Relaxed structures: Pm-3m PrHg(100) on Fm-3m LiF(100)

1 cell of PrHg(100) on 2 of LiF(100), with [001] along [001]; the film is strained by +3.7% and +3.7% in the plane and −7.9% along its normal. The learned potential PET-MAD placed the film on the substrate, for up to three pairs of terminations. DFT then relaxed up to 6 Å on each side of the interface, with the rest of the substrate held and the rest of the film rigid, and the same atoms of each slab alone.

The interface (18 F, 4 Hg, 18 Li and 4 Pr atoms), relaxed in r2SCAN+rVV10:
44
Lattice="2.8046 2.8046 0 -2.8046 2.8046 0 0 0 46.08" pbc="T T F"
F -1.398 1.402 7.134
F -1.398 4.207 7.134
Li -2.803 2.803 7.216
Li 0.001 2.803 7.216
Li -1.398 1.404 9.149
Li -1.398 4.209 9.149
F -2.802 2.804 9.16
F 0.003 2.804 9.16
Li 0 0 11.149
F -1.402 1.402 11.149
F 1.402 1.402 11.149
Li 0 2.805 11.149
F 0 0 13.132
Li -1.402 1.402 13.132
Li 1.402 1.402 13.132
F 0 2.805 13.132
Li 0 0 15.116
F -1.402 1.402 15.116
F 1.402 1.402 15.116
Li 0 2.805 15.116
F 0 0 17.099
Li -1.402 1.402 17.099
Li 1.402 1.402 17.099
F 0 2.805 17.099
Li 0 0 19.092
F -1.402 1.402 19.085
F 1.403 1.402 19.093
Li 0 2.805 19.092
F 0 0 21.091
Li -1.402 1.403 21.105
Li 1.403 1.403 21.062
F 0 2.805 21.091
F -1.402 1.403 22.977
Li 0.001 0.001 23.126
Li 0 2.805 23.127
F 1.403 1.403 23.37
Pr 1.405 1.405 26.171
Hg -1.4 1.404 27.65
Pr 1.408 1.422 29.789
Hg -1.398 1.426 31.639
Pr 1.407 1.426 33.4
Hg -1.396 1.426 35.26
Pr 1.41 1.414 37.155
Hg -1.398 1.41 38.821

The strained slab of Pm-3m PrHg(100) alone (4 Hg and 4 Pr atoms), relaxed in r2SCAN+rVV10:
8
Lattice="2.8046 2.8046 0 -2.8046 2.8046 0 0 0 25.92" pbc="T T F"
Pr 1.417 1.427 6.695
Hg -1.388 1.426 8.115
Pr 1.413 1.431 10.268
Hg -1.394 1.434 12.089
Pr 1.41 1.434 13.851
Hg -1.393 1.435 15.711
Pr 1.414 1.423 17.606
Hg -1.394 1.418 19.271

The interface (18 F, 4 Hg, 18 Li and 4 Pr atoms), relaxed in r2SCAN+rVV10:
44
Lattice="2.8046 2.8046 0 -2.8046 2.8046 0 0 0 44.8" pbc="T T F"
F -1.398 1.402 6.672
F -1.398 4.207 6.672
Li -2.803 2.803 6.754
Li 0.001 2.803 6.754
Li -1.398 1.404 8.688
F -2.802 2.804 8.698
F 0.003 2.804 8.698
Li -1.398 4.209 8.688
Li 0 0 10.687
F -1.402 1.402 10.687
F 1.402 1.402 10.687
Li 0 2.805 10.687
F 0 0 12.67
Li -1.402 1.402 12.67
Li 1.402 1.402 12.67
F 0 2.805 12.67
Li 0 0 14.654
F -1.402 1.402 14.654
F 1.402 1.402 14.654
Li 0 2.805 14.654
F 0 0 16.637
Li -1.402 1.402 16.637
Li 1.402 1.402 16.637
F 0 2.805 16.637
Li -0.001 0.001 18.627
F -1.403 1.402 18.629
F 1.402 1.402 18.628
Li 0 2.805 18.626
Li 1.401 1.402 20.629
F 0 2.804 20.617
F 2.804 2.804 20.617
Li 1.401 4.207 20.618
F 1.402 1.402 22.616
Li -2.804 2.804 22.584
Li 0 2.804 22.585
F 1.402 4.207 22.628
Hg 1.396 4.213 25.517
Pr 1.397 1.407 27.092
Hg -1.415 1.43 29.109
Pr 1.388 1.432 30.939
Hg -1.416 1.432 32.701
Pr 1.389 1.427 34.519
Hg -1.411 1.424 36.565
Pr 1.4 1.419 38.132

The strained slab of Pm-3m PrHg(100) alone (4 Hg and 4 Pr atoms), relaxed in r2SCAN+rVV10:
8
Lattice="2.8046 2.8046 0 -2.8046 2.8046 0 0 0 25.92" pbc="T T F"
Hg -1.422 1.437 6.638
Pr 1.383 1.437 8.244
Hg -1.424 1.445 10.221
Pr 1.379 1.446 12.082
Hg -1.425 1.446 13.844
Pr 1.38 1.442 15.662
Hg -1.42 1.439 17.707
Pr 1.391 1.434 19.275
